Relaxed structures: Fm-3m Na2Se(111) on Fm-3m Na2S(111)

1 cell of Na2Se(111) on 1 of Na2S(111), with [01-1] along [10-1]; the film is strained by −3.9% and −3.9% in the plane and +2.7% along its normal. The learned potential PET-MAD placed the film on the substrate, for up to three pairs of terminations. DFT then relaxed up to 6 Å on each side of the interface, with the rest of the substrate held and the rest of the film rigid, and the same atoms of each slab alone.

The interface (20 Na, 5 S and 5 Se atoms), relaxed in r2SCAN+rVV10:
30
Lattice="4.5791 0 0 -2.2896 3.9656 0 0 0 50.4" pbc="T T F"
Na 2.295 1.322 6.915
S 0.008 2.645 7.768
Na 0.011 0.006 8.745
Na -0.006 2.64 10.597
S 0 0 11.528
Na 2.29 1.322 12.463
Na 0 0 14.333
S 2.29 1.322 15.267
Na 0 2.644 16.202
Na 2.29 1.322 18.072
S 0.002 2.643 19.003
Na -2.288 3.965 19.922
Na 0.014 2.656 21.791
S 0.01 0.009 22.717
Na 2.297 1.331 23.634
Na 0.004 0.001 25.509
Se 2.296 1.325 26.552
Na 0.006 2.642 27.58
Na 2.293 1.309 29.483
Se 0.003 2.631 30.511
Na 2.292 3.953 31.548
Na 0.002 2.631 33.466
Se 2.293 3.953 34.503
Na 2.292 1.309 35.54
Na 2.292 3.953 37.458
Se 2.293 1.309 38.495
Na 0.003 2.626 39.531
Na 2.292 1.323 41.433
Se 0.005 2.641 42.511
Na -2.285 3.96 43.485

The strained slab of Fm-3m Na2Se(111) alone (10 Na and 5 Se atoms), relaxed in r2SCAN+rVV10:
15
Lattice="4.5791 0 0 -2.2896 3.9656 0 0 0 32" pbc="T T F"
Na 2.291 3.948 7.022
Se 2.291 1.306 7.995
Na 0.005 2.628 9.07
Na 2.292 1.31 10.964
Se 0.003 2.631 12.004
Na 2.292 3.953 13.041
Na 0.002 2.631 14.959
Se 2.293 3.953 15.996
Na 2.292 1.309 17.033
Na 2.292 3.953 18.951
Se 2.293 1.309 19.989
Na 0.003 2.626 21.025
Na 2.292 1.323 22.927
Se 0.005 2.641 24.004
Na -2.285 3.96 24.978
